Relaxed surfaces of CoGa3B4O12 (R-3)

Miller indices refer to the conventional cell with roughly a = 4.5 Å, c = 28.1 Å. A slab's termination, or an adsorbate's site, needn't be the most stable one. Unless it was free, the lattice is the bulk crystal's, which may come from another functional.

A (01-18) slab with H2O added as an adsorbate (B24Co6Ga18H2O73), relaxed in r2SCAN with the first 40 atoms held:
123
Lattice="9.0854 0 0 0 14.0745 0 0 0 20.9367" pbc="T T F"
O 0.803 0.987 5.804
O 5.345 0.987 5.804
O 0.773 7.913 5.788
O 5.315 7.913 5.788
O 3.754 11.512 5.763
O 8.297 11.512 5.762
O 3.792 4.477 5.888
O 8.334 4.477 5.888
O 1.31 10.569 6.425
B 4.455 10.591 6.446
O 5.853 10.57 6.425
B 8.998 10.591 6.446
B 0.09 0.075 6.483
O 3.234 0.059 6.456
B 4.633 0.075 6.483
O 7.777 0.059 6.456
O 1.387 3.576 6.521
O 5.929 3.575 6.521
B 0.077 7.017 6.517
O 3.219 6.992 6.501
B 4.62 7.017 6.517
O 7.762 6.992 6.501
B 4.524 3.586 6.58
B 9.067 3.587 6.58
Ga 2.225 1.765 6.723
Ga 6.768 1.765 6.723
Co 2.334 5.277 6.677
Co 6.877 5.277 6.677
Ga 2.172 8.766 6.67
Ga 6.715 8.766 6.67
Ga 2.346 12.32 6.662
Ga 6.889 12.32 6.661
O 3.807 9.649 7.283
O 8.349 9.649 7.283
O 0.731 13.202 7.32
O 5.274 13.202 7.32
O 3.878 2.636 7.399
O 8.421 2.636 7.399
O 0.73 6.141 7.394
O 5.273 6.141 7.395
O 2.928 4.991 8.398
O 7.472 4.992 8.397
O 1.556 1.492 8.521
O 6.102 1.498 8.521
O 1.566 8.529 8.482
O 6.11 8.529 8.481
O 2.977 12.071 8.466
O 7.515 12.059 8.458
B 2.247 4.055 9.147
B 6.791 4.056 9.145
O 3.656 0.632 9.228
O 8.192 0.626 9.225
Co 4.542 2.343 9.218
Co 9.08 2.341 9.214
O 0.879 4.055 9.21
O 5.424 4.057 9.212
Ga 4.53 5.842 9.203
Ga 9.072 5.843 9.202
B 2.257 7.61 9.229
O 3.625 7.616 9.236
B 6.8 7.611 9.229
O 8.169 7.619 9.239
Ga 4.538 9.381 9.211
Ga 9.083 9.384 9.21
O 0.914 11.147 9.201
O 5.454 11.141 9.203
B 2.284 11.157 9.21
B 6.822 11.152 9.21
Ga 0.002 12.925 9.229
B 2.289 0.632 9.293
B 6.815 0.618 9.298
Ga 4.568 12.93 9.25
O 2.98 3.194 9.916
O 7.524 3.197 9.915
O 1.564 6.699 9.978
O 6.109 6.697 9.977
O 2.973 10.233 9.954
O 7.516 10.232 9.957
O 1.607 13.776 10.05
O 6.146 13.766 10.053
O 0.671 2.06 11.032
O 5.198 2.059 11.038
O 8.365 12.603 11.045
O 3.806 5.561 11.117
O 8.35 5.562 11.118
O 5.264 9.099 11.144
O 3.808 12.617 11.068
O 0.73 9.117 11.155
Ga 2.321 2.926 11.71
Ga 6.847 2.927 11.706
B 0.015 1.129 11.848
Ga 2.185 6.435 11.774
Ga 6.734 6.439 11.773
Ga 2.377 9.975 11.763
Ga 6.891 9.986 11.755
Co 2.21 13.486 11.768
Co 6.776 13.487 11.845
O 3.145 1.114 11.913
B 4.559 1.101 11.86
O 7.703 1.139 11.891
B 4.462 11.729 11.94
B 9.026 11.717 11.888
O 1.33 11.759 11.944
O 1.302 4.63 11.983
B 4.447 4.617 11.955
O 5.845 4.633 11.982
B 8.989 4.613 11.954
B 0.08 8.173 11.99
O 3.225 8.178 12.013
B 4.623 8.159 11.987
O 7.767 8.196 12.012
O 5.861 11.734 11.956
O 0.734 0.238 12.572
O 5.269 0.227 12.575
O 3.734 3.708 12.639
O 8.275 3.701 12.631
O 5.33 7.248 12.678
O 0.78 7.253 12.674
O 3.76 10.829 12.662
O 8.319 10.835 12.653
O 7.463 13.216 13.621
H 8.354 13.633 13.588
H 7.637 12.25 13.664

A (01-18) slab with H2O added as an adsorbate (B24Co6Ga18H2O73), relaxed in r2SCAN with the first 40 atoms held:
123
Lattice="9.0854 0 0 0 14.0745 0 0 0 20.9367" pbc="T T F"
O 0.803 0.987 5.804
O 5.345 0.987 5.804
O 0.773 7.913 5.788
O 5.315 7.913 5.788
O 3.754 11.512 5.763
O 8.297 11.512 5.762
O 3.792 4.477 5.888
O 8.334 4.477 5.888
O 1.31 10.569 6.425
B 4.455 10.591 6.446
O 5.853 10.57 6.425
B 8.998 10.591 6.446
B 0.09 0.075 6.483
O 3.234 0.059 6.456
B 4.633 0.075 6.483
O 7.777 0.059 6.456
O 1.387 3.576 6.521
O 5.929 3.575 6.521
B 0.077 7.017 6.517
O 3.219 6.992 6.501
B 4.62 7.017 6.517
O 7.762 6.992 6.501
B 4.524 3.586 6.58
B 9.067 3.587 6.58
Ga 2.225 1.765 6.723
Ga 6.768 1.765 6.723
Co 2.334 5.277 6.677
Co 6.877 5.277 6.677
Ga 2.172 8.766 6.67
Ga 6.715 8.766 6.67
Ga 2.346 12.32 6.662
Ga 6.889 12.32 6.661
O 3.807 9.649 7.283
O 8.349 9.649 7.283
O 0.731 13.202 7.32
O 5.274 13.202 7.32
O 3.878 2.636 7.399
O 8.421 2.636 7.399
O 0.73 6.141 7.394
O 5.273 6.141 7.395
O 2.926 4.972 8.413
O 7.472 4.99 8.398
O 1.559 1.498 8.52
O 6.097 1.5 8.523
O 1.568 8.534 8.479
O 6.112 8.534 8.479
O 2.973 12.063 8.457
O 7.514 12.062 8.456
B 6.79 4.058 9.15
O 3.658 0.635 9.232
O 8.197 0.627 9.218
Co 9.083 2.341 9.216
Co 4.53 2.351 9.237
B 2.253 4.04 9.191
O 0.879 4.052 9.224
O 5.423 4.057 9.22
Ga 4.524 5.841 9.203
Ga 9.083 5.839 9.195
B 2.26 7.616 9.225
O 3.628 7.623 9.233
B 6.804 7.613 9.223
O 8.172 7.619 9.233
Ga 4.541 9.381 9.212
Ga 9.082 9.38 9.212
O 0.914 11.142 9.194
B 2.282 11.149 9.204
O 5.454 11.144 9.197
B 6.823 11.15 9.205
Ga 0.01 12.916 9.218
Ga 4.551 12.922 9.223
B 2.29 0.641 9.295
B 6.829 0.632 9.284
O 7.527 3.197 9.922
O 2.971 3.186 9.978
O 1.569 6.706 9.975
O 6.11 6.706 9.973
O 2.974 10.234 9.953
O 7.515 10.233 9.953
O 1.611 13.767 10.034
O 6.15 13.77 10.036
O 0.647 2.026 11.005
O 3.813 12.616 11.038
O 8.354 12.615 11.032
O 5.211 2.046 11.052
O 3.834 5.583 11.114
O 8.347 5.574 11.107
O 0.733 9.119 11.149
O 5.276 9.119 11.153
Ga 6.86 2.933 11.701
Co 2.216 13.465 11.746
B 0.005 1.072 11.793
Ga 2.206 6.457 11.768
Ga 6.736 6.464 11.765
Ga 2.369 9.995 11.762
Ga 6.912 9.996 11.762
Co 6.749 13.475 11.754
O 3.171 1.083 11.929
B 4.569 1.085 11.863
O 7.691 1.107 11.908
Ga 2.3 2.912 11.902
B 4.481 4.636 11.946
B 9.011 4.659 11.936
B 4.465 11.741 11.919
B 9.006 11.741 11.911
O 1.322 11.762 11.928
O 5.864 11.764 11.934
O 5.886 4.647 11.964
O 1.313 4.684 11.967
B 0.089 8.179 11.989
O 3.232 8.199 12.014
B 4.631 8.179 11.994
O 7.774 8.199 12.01
O 0.735 0.193 12.529
O 5.305 0.196 12.556
O 3.791 3.74 12.646
O 8.311 3.728 12.643
O 8.309 10.853 12.648
O 0.792 7.265 12.675
O 5.334 7.264 12.682
O 3.764 10.853 12.653
H 0.524 2.974 13.582
H 1.259 1.592 13.73
O 1.418 2.554 13.681

A (01-18) slab with H2O added as an adsorbate (B24Co6Ga18H2O73), relaxed in r2SCAN with the first 40 atoms held:
123
Lattice="9.0854 0 0 0 14.0745 0 0 0 20.9367" pbc="T T F"
O 0.803 0.987 5.804
O 5.345 0.987 5.804
O 0.773 7.913 5.788
O 5.315 7.913 5.788
O 3.754 11.512 5.763
O 8.297 11.512 5.762
O 3.792 4.477 5.888
O 8.334 4.477 5.888
O 1.31 10.569 6.425
B 4.455 10.591 6.446
O 5.853 10.57 6.425
B 8.998 10.591 6.446
B 0.09 0.075 6.483
O 3.234 0.059 6.456
B 4.633 0.075 6.483
O 7.777 0.059 6.456
O 1.387 3.576 6.521
O 5.929 3.575 6.521
B 0.077 7.017 6.517
O 3.219 6.992 6.501
B 4.62 7.017 6.517
O 7.762 6.992 6.501
B 4.524 3.586 6.58
B 9.067 3.587 6.58
Ga 2.225 1.765 6.723
Ga 6.768 1.765 6.723
Co 2.334 5.277 6.677
Co 6.877 5.277 6.677
Ga 2.172 8.766 6.67
Ga 6.715 8.766 6.67
Ga 2.346 12.32 6.662
Ga 6.889 12.32 6.661
O 3.807 9.649 7.283
O 8.349 9.649 7.283
O 0.731 13.202 7.32
O 5.274 13.202 7.32
O 3.878 2.636 7.399
O 8.421 2.636 7.399
O 0.73 6.141 7.394
O 5.273 6.141 7.395
O 2.929 4.992 8.397
O 7.47 4.991 8.398
O 1.559 1.498 8.521
O 6.098 1.492 8.52
O 1.567 8.529 8.481
O 6.109 8.529 8.482
O 2.972 12.059 8.458
O 7.52 12.071 8.466
B 2.248 4.056 9.145
B 6.79 4.055 9.147
O 3.649 0.626 9.225
O 8.198 0.632 9.228
Co -0.001 2.343 9.218
Co 4.537 2.341 9.214
O 0.881 4.057 9.212
O 5.421 4.055 9.21
Ga 4.529 5.843 9.202
Ga 9.072 5.842 9.203
B 2.258 7.611 9.228
O 3.626 7.619 9.238
B 6.799 7.61 9.228
O 8.167 7.616 9.235
Ga 4.54 9.384 9.209
Ga 9.08 9.382 9.21
O 0.911 11.141 9.203
O 5.456 11.147 9.201
B 2.279 11.152 9.21
B 6.826 11.157 9.209
Ga 4.545 12.925 9.229
B 2.272 0.617 9.298
B 6.832 0.632 9.293
Ga 0.025 12.93 9.25
O 2.981 3.196 9.915
O 7.522 3.194 9.916
O 1.566 6.697 9.977
O 6.106 6.699 9.978
O 2.973 10.233 9.957
O 7.515 10.233 9.954
O 6.149 13.776 10.05
O 1.604 13.765 10.052
O 0.656 2.059 11.039
O 5.214 2.06 11.032
O 3.822 12.603 11.046
O 3.807 5.563 11.117
O 8.349 5.561 11.116
O 0.72 9.099 11.143
O 8.35 12.617 11.067
O 5.272 9.116 11.153
Ga 2.304 2.927 11.706
Ga 6.865 2.926 11.71
B 4.558 1.129 11.849
Ga 2.191 6.438 11.772
Ga 6.728 6.435 11.773
Ga 2.348 9.986 11.754
Ga 6.919 9.976 11.762
Co 2.234 13.487 11.844
Co 6.753 13.485 11.768
B 0.016 1.101 11.86
O 3.16 1.139 11.891
O 7.688 1.114 11.913
B 4.482 11.716 11.888
B 9.005 11.729 11.939
O 5.873 11.758 11.944
O 1.303 4.634 11.982
B 4.446 4.613 11.953
O 5.845 4.63 11.982
B 8.99 4.617 11.955
B 0.08 8.16 11.986
O 3.224 8.196 12.011
B 4.623 8.173 11.989
O 7.767 8.178 12.012
O 1.318 11.733 11.956
O 0.725 0.225 12.574
O 5.277 0.237 12.572
O 3.732 3.702 12.631
O 8.277 3.708 12.639
O 0.787 7.248 12.677
O 5.322 7.252 12.673
O 3.776 10.833 12.652
O 8.301 10.83 12.662
O 2.921 13.219 13.62
H 3.816 13.628 13.583
H 3.082 12.253 13.675

A (01-18) slab with NH3 added as an adsorbate (B24Co6Ga18H3NO72), relaxed in r2SCAN with the first 40 atoms held:
124
Lattice="9.0854 0 0 0 14.0745 0 0 0 20.9367" pbc="T T F"
O 0.803 0.987 5.804
O 5.345 0.987 5.804
O 0.773 7.913 5.788
O 5.315 7.913 5.788
O 3.754 11.512 5.763
O 8.297 11.512 5.762
O 3.792 4.477 5.888
O 8.334 4.477 5.888
O 1.31 10.569 6.425
B 4.455 10.591 6.446
O 5.853 10.57 6.425
B 8.998 10.591 6.446
B 0.09 0.075 6.483
O 3.234 0.059 6.456
B 4.633 0.075 6.483
O 7.777 0.059 6.456
O 1.387 3.576 6.521
O 5.929 3.575 6.521
B 0.077 7.017 6.517
O 3.219 6.992 6.501
B 4.62 7.017 6.517
O 7.762 6.992 6.501
B 4.524 3.586 6.58
B 9.067 3.587 6.58
Ga 2.225 1.765 6.723
Ga 6.768 1.765 6.723
Co 2.334 5.277 6.677
Co 6.877 5.277 6.677
Ga 2.172 8.766 6.67
Ga 6.715 8.766 6.67
Ga 2.346 12.32 6.662
Ga 6.889 12.32 6.661
O 3.807 9.649 7.283
O 8.349 9.649 7.283
O 0.731 13.202 7.32
O 5.274 13.202 7.32
O 3.878 2.636 7.399
O 8.421 2.636 7.399
O 0.73 6.141 7.394
O 5.273 6.141 7.395
O 2.932 4.989 8.396
O 7.473 4.989 8.396
O 1.559 1.501 8.515
O 6.104 1.5 8.516
O 1.571 8.53 8.478
O 6.098 8.537 8.489
O 2.969 12.043 8.475
O 7.512 12.064 8.457
B 2.25 4.056 9.145
B 6.793 4.054 9.145
O 3.658 0.636 9.218
O 8.204 0.634 9.22
Co 0 2.346 9.214
Co 4.543 2.345 9.215
O 0.882 4.057 9.211
O 5.426 4.055 9.21
Ga 4.533 5.845 9.199
Ga 9.072 5.847 9.194
B 2.26 7.615 9.228
O 3.628 7.619 9.243
B 6.794 7.616 9.226
O 8.162 7.616 9.23
Ga 0.008 9.382 9.229
Ga 4.516 9.393 9.244
O 0.91 11.146 9.218
O 5.451 11.144 9.201
B 6.819 11.152 9.205
Ga 0.015 12.914 9.219
Ga 4.544 12.915 9.225
B 2.291 0.637 9.284
B 6.836 0.634 9.282
B 2.283 11.14 9.258
O 2.982 3.192 9.914
O 7.527 3.193 9.916
O 1.57 6.691 9.967
O 6.107 6.698 9.977
O 2.959 10.234 10.029
O 7.514 10.239 9.955
O 1.609 13.782 10.036
O 6.152 13.779 10.032
O 0.666 2.06 11.035
O 5.209 2.056 11.035
O 3.823 12.648 11.041
O 8.349 12.638 11.032
O 3.821 5.546 11.105
O 8.356 5.558 11.113
O 0.71 9.082 11.104
O 5.282 9.103 11.174
Ga 2.323 2.922 11.708
Ga 6.865 2.922 11.708
Co 6.756 13.501 11.748
Ga 2.206 6.432 11.75
Ga 6.74 6.427 11.764
Ga 6.909 10.004 11.751
Co 2.21 13.503 11.754
B 0.022 1.115 11.857
O 3.162 1.123 11.92
B 4.567 1.109 11.857
O 7.703 1.125 11.918
B 4.457 4.605 11.949
B 0.071 8.149 11.932
O 1.317 11.82 11.944
B 4.488 11.774 11.91
O 5.891 11.791 11.91
B 9.012 11.782 11.909
O 1.313 4.63 11.98
O 5.855 4.619 11.981
B 9 4.614 11.951
O 3.254 8.141 12.018
B 4.645 8.142 11.997
O 7.764 8.19 12.013
Ga 2.334 9.968 11.955
O 0.755 0.231 12.556
O 5.303 0.224 12.553
O 3.739 3.705 12.64
O 8.286 3.707 12.637
O 0.779 7.241 12.646
O 5.352 7.23 12.692
O 3.818 10.897 12.665
O 8.315 10.877 12.651
N 1.587 9.725 13.835
H 0.651 10.137 13.85
H 1.528 8.747 14.099
H 2.201 10.228 14.465

A (01-18) slab with NH3 added as an adsorbate (B24Co6Ga18H3NO72), relaxed in r2SCAN with the first 40 atoms held:
124
Lattice="9.0854 0 0 0 14.0745 0 0 0 20.9367" pbc="T T F"
O 0.803 0.987 5.804
O 5.345 0.987 5.804
O 0.773 7.913 5.788
O 5.315 7.913 5.788
O 3.754 11.512 5.763
O 8.297 11.512 5.762
O 3.792 4.477 5.888
O 8.334 4.477 5.888
O 1.31 10.569 6.425
B 4.455 10.591 6.446
O 5.853 10.57 6.425
B 8.998 10.591 6.446
B 0.09 0.075 6.483
O 3.234 0.059 6.456
B 4.633 0.075 6.483
O 7.777 0.059 6.456
O 1.387 3.576 6.521
O 5.929 3.575 6.521
B 0.077 7.017 6.517
O 3.219 6.992 6.501
B 4.62 7.017 6.517
O 7.762 6.992 6.501
B 4.524 3.586 6.58
B 9.067 3.587 6.58
Ga 2.225 1.765 6.723
Ga 6.768 1.765 6.723
Co 2.334 5.277 6.677
Co 6.877 5.277 6.677
Ga 2.172 8.766 6.67
Ga 6.715 8.766 6.67
Ga 2.346 12.32 6.662
Ga 6.889 12.32 6.661
O 3.807 9.649 7.283
O 8.349 9.649 7.283
O 0.731 13.202 7.32
O 5.274 13.202 7.32
O 3.878 2.636 7.399
O 8.421 2.636 7.399
O 0.73 6.141 7.394
O 5.273 6.141 7.395
O 2.925 4.994 8.396
O 7.48 4.997 8.402
O 1.556 1.492 8.515
O 6.101 1.494 8.516
O 1.569 8.51 8.5
O 6.112 8.531 8.48
O 2.971 12.069 8.454
O 7.512 12.07 8.455
B 2.247 4.059 9.145
B 6.797 4.059 9.143
O 3.657 0.63 9.219
O 8.199 0.63 9.22
Co 4.542 2.342 9.21
Co 9.081 2.342 9.213
O 0.879 4.057 9.217
O 5.429 4.052 9.205
Ga 4.521 5.847 9.21
Ga 0.016 5.859 9.23
B 6.804 7.613 9.226
O 8.172 7.618 9.24
Ga 0.004 9.378 9.217
Ga 4.533 9.378 9.207
O 0.911 11.149 9.192
O 5.452 11.146 9.191
B 2.278 11.157 9.201
B 6.82 11.153 9.198
Ga 0.008 12.917 9.224
Ga 4.551 12.918 9.224
B 2.289 0.629 9.283
B 6.832 0.63 9.285
B 2.255 7.602 9.281
O 3.629 7.621 9.255
O 2.977 3.183 9.903
O 7.524 3.19 9.914
O 7.515 10.241 9.946
O 6.108 6.706 9.977
O 2.97 10.244 9.95
O 1.608 13.772 10.036
O 6.15 13.772 10.037
O 1.58 6.699 10.053
O 0.65 2.039 11.029
O 5.203 2.046 11.031
O 3.806 12.628 11.037
O 8.348 12.625 11.039
O 3.822 5.532 11.073
O 8.341 5.552 11.136
O 0.708 9.141 11.145
O 5.272 9.136 11.138
Ga 2.299 2.909 11.685
Ga 6.851 2.909 11.701
Ga 6.904 10.018 11.75
Ga 6.73 6.454 11.759
Ga 2.358 10.013 11.755
Co 2.203 13.485 11.756
Co 6.745 13.485 11.756
B 0.01 1.092 11.853
O 3.15 1.109 11.911
B 4.555 1.098 11.852
O 7.691 1.102 11.914
B 4.457 4.591 11.893
O 1.314 11.775 11.936
B 4.456 11.758 11.92
O 5.857 11.776 11.933
B 8.999 11.753 11.921
O 1.277 4.582 11.988
O 5.85 4.629 11.98
B 8.972 4.586 11.959
Ga 2.222 6.413 11.965
B 0.051 8.202 11.977
B 4.615 8.217 11.976
O 7.735 8.217 11.986
O 3.227 8.256 12.019
O 0.747 0.212 12.553
O 5.287 0.213 12.551
O 3.744 3.682 12.597
O 8.252 3.681 12.648
O 0.731 7.302 12.688
O 5.315 7.284 12.673
O 3.755 10.876 12.658
O 8.298 10.866 12.657
N 2.959 6.113 13.842
H 3.9 6.514 13.868
H 3.008 5.13 14.089
H 2.351 6.612 14.481

A (01-18) slab with NH3 added as an adsorbate (B24Co6Ga18H3NO72), relaxed in r2SCAN with the first 40 atoms held:
124
Lattice="9.0854 0 0 0 14.0745 0 0 0 20.9367" pbc="T T F"
O 0.803 0.987 5.804
O 5.345 0.987 5.804
O 0.773 7.913 5.788
O 5.315 7.913 5.788
O 3.754 11.512 5.763
O 8.297 11.512 5.762
O 3.792 4.477 5.888
O 8.334 4.477 5.888
O 1.31 10.569 6.425
B 4.455 10.591 6.446
O 5.853 10.57 6.425
B 8.998 10.591 6.446
B 0.09 0.075 6.483
O 3.234 0.059 6.456
B 4.633 0.075 6.483
O 7.777 0.059 6.456
O 1.387 3.576 6.521
O 5.929 3.575 6.521
B 0.077 7.017 6.517
O 3.219 6.992 6.501
B 4.62 7.017 6.517
O 7.762 6.992 6.501
B 4.524 3.586 6.58
B 9.067 3.587 6.58
Ga 2.225 1.765 6.723
Ga 6.768 1.765 6.723
Co 2.334 5.277 6.677
Co 6.877 5.277 6.677
Ga 2.172 8.766 6.67
Ga 6.715 8.766 6.67
Ga 2.346 12.32 6.662
Ga 6.889 12.32 6.661
O 3.807 9.649 7.283
O 8.349 9.649 7.283
O 0.731 13.202 7.32
O 5.274 13.202 7.32
O 3.878 2.636 7.399
O 8.421 2.636 7.399
O 0.73 6.141 7.394
O 5.273 6.141 7.395
O 2.926 4.969 8.415
O 7.471 4.99 8.398
O 1.56 1.5 8.521
O 6.097 1.499 8.523
O 1.567 8.535 8.477
O 6.111 8.535 8.478
O 2.974 12.062 8.456
O 7.514 12.062 8.455
B 6.789 4.057 9.148
O 3.659 0.634 9.228
O 8.198 0.628 9.221
Co 9.084 2.342 9.22
Co 4.53 2.351 9.238
B 2.254 4.038 9.198
O 0.879 4.052 9.229
O 5.423 4.057 9.219
Ga 4.522 5.84 9.201
Ga 9.08 5.839 9.195
B 2.259 7.617 9.223
O 3.627 7.623 9.232
B 6.802 7.614 9.221
O 8.17 7.62 9.231
Ga 4.54 9.381 9.21
Ga 9.081 9.38 9.21
O 0.913 11.142 9.192
B 2.281 11.149 9.202
O 5.455 11.144 9.197
B 6.823 11.15 9.204
Ga 0.01 12.917 9.218
Ga 4.552 12.921 9.222
B 2.292 0.64 9.293
B 6.83 0.632 9.285
O 7.526 3.196 9.918
O 2.971 3.186 9.986
O 1.567 6.708 9.973
O 6.106 6.708 9.97
O 2.973 10.233 9.952
O 7.514 10.232 9.951
O 1.612 13.766 10.029
O 6.151 13.771 10.037
O 0.649 2.031 11.02
O 3.817 12.611 11.036
O 8.354 12.608 11.027
O 5.213 2.047 11.053
O 3.828 5.586 11.11
O 8.348 5.581 11.101
O 0.73 9.119 11.146
O 5.273 9.118 11.151
Ga 6.863 2.932 11.698
Co 2.216 13.46 11.74
B 0.01 1.072 11.81
Ga 2.196 6.456 11.763
Ga 6.735 6.463 11.759
Ga 2.368 9.994 11.759
Ga 6.91 9.997 11.76
Co 6.755 13.474 11.754
O 3.181 1.068 11.915
B 4.576 1.077 11.856
O 7.693 1.105 11.916
Ga 2.282 2.892 11.919
B 4.477 4.644 11.943
B 9.002 4.659 11.938
B 4.467 11.739 11.917
B 9.006 11.738 11.909
O 1.322 11.756 11.925
O 5.867 11.76 11.936
O 1.305 4.694 11.981
O 5.879 4.653 11.956
B 0.086 8.183 11.99
O 3.23 8.199 12.016
B 4.629 8.179 11.992
O 7.771 8.201 12.012
O 0.736 0.179 12.521
O 5.313 0.195 12.56
O 8.289 3.738 12.634
O 3.786 3.755 12.656
O 0.791 7.274 12.682
O 5.334 7.264 12.682
O 3.763 10.854 12.654
O 8.308 10.853 12.651
N 1.548 2.566 13.796
H 0.607 2.965 13.825
H 1.498 1.58 14.029
H 2.157 3.058 14.441

A (01-18) slab with NH3 added as an adsorbate (B24Co6Ga18H3NO72), relaxed in r2SCAN with the first 40 atoms held:
124
Lattice="9.0854 0 0 0 14.0745 0 0 0 20.9367" pbc="T T F"
O 0.803 0.987 5.804
O 5.345 0.987 5.804
O 0.773 7.913 5.788
O 5.315 7.913 5.788
O 3.754 11.512 5.763
O 8.297 11.512 5.762
O 3.792 4.477 5.888
O 8.334 4.477 5.888
O 1.31 10.569 6.425
B 4.455 10.591 6.446
O 5.853 10.57 6.425
B 8.998 10.591 6.446
B 0.09 0.075 6.483
O 3.234 0.059 6.456
B 4.633 0.075 6.483
O 7.777 0.059 6.456
O 1.387 3.576 6.521
O 5.929 3.575 6.521
B 0.077 7.017 6.517
O 3.219 6.992 6.501
B 4.62 7.017 6.517
O 7.762 6.992 6.501
B 4.524 3.586 6.58
B 9.067 3.587 6.58
Ga 2.225 1.765 6.723
Ga 6.768 1.765 6.723
Co 2.334 5.277 6.677
Co 6.877 5.277 6.677
Ga 2.172 8.766 6.67
Ga 6.715 8.766 6.67
Ga 2.346 12.32 6.662
Ga 6.889 12.32 6.661
O 3.807 9.649 7.283
O 8.349 9.649 7.283
O 0.731 13.202 7.32
O 5.274 13.202 7.32
O 3.878 2.636 7.399
O 8.421 2.636 7.399
O 0.73 6.141 7.394
O 5.273 6.141 7.395
O 2.929 4.992 8.396
O 7.471 4.991 8.397
O 1.56 1.501 8.52
O 6.097 1.492 8.52
O 1.566 8.528 8.481
O 6.11 8.529 8.482
O 2.974 12.058 8.46
O 7.521 12.072 8.467
B 2.248 4.056 9.144
B 6.79 4.056 9.145
O 3.647 0.627 9.229
O 8.196 0.632 9.227
Co 4.536 2.34 9.214
Co 9.084 2.341 9.216
O 0.881 4.056 9.212
O 5.422 4.055 9.209
Ga 4.53 5.843 9.201
Ga 9.073 5.842 9.201
B 2.258 7.61 9.228
O 3.626 7.618 9.237
B 6.8 7.61 9.228
O 8.168 7.617 9.237
Ga 4.541 9.384 9.21
Ga 9.08 9.383 9.21
O 0.912 11.139 9.205
B 2.279 11.151 9.21
O 5.456 11.151 9.207
B 6.826 11.16 9.211
Ga 0.03 12.932 9.25
Ga 4.538 12.926 9.242
B 2.267 0.613 9.296
B 6.83 0.631 9.291
O 2.982 3.197 9.915
O 7.523 3.195 9.915
O 1.566 6.696 9.976
O 6.108 6.696 9.977
O 2.973 10.231 9.956
O 7.515 10.234 9.955
O 1.604 13.758 10.044
O 6.148 13.775 10.049
O 0.659 2.054 11.039
O 5.209 2.063 11.032
O 3.809 5.56 11.116
O 8.35 5.558 11.117
O 0.723 9.1 11.146
O 5.275 9.104 11.147
O 3.815 12.609 11.07
O 8.354 12.617 11.071
Ga 2.311 2.928 11.701
Ga 6.861 2.926 11.704
Ga 2.192 6.44 11.77
Ga 6.73 6.437 11.772
Ga 2.354 9.986 11.753
Ga 6.91 9.979 11.76
Co 6.753 13.487 11.766
B 0.012 1.108 11.863
O 3.164 1.143 11.913
B 4.562 1.127 11.855
O 7.688 1.117 11.908
B 4.476 11.715 11.908
B 9.001 11.724 11.938
Co 2.232 13.483 11.873
O 1.303 4.631 11.984
B 4.447 4.615 11.955
O 5.846 4.63 11.985
B 8.99 4.615 11.956
B 0.081 8.16 11.986
O 3.225 8.185 12.008
B 4.624 8.167 11.987
O 7.768 8.178 12.013
O 1.313 11.728 11.969
O 5.871 11.76 11.952
O 0.719 0.246 12.602
O 5.296 0.245 12.57
O 3.731 3.708 12.638
O 8.277 3.704 12.638
O 3.787 10.806 12.644
O 0.787 7.248 12.679
O 5.325 7.25 12.677
O 8.294 10.829 12.666
N 2.816 13.251 13.677
H 3.758 13.636 13.767
H 2.829 12.264 13.917
H 2.157 13.762 14.254
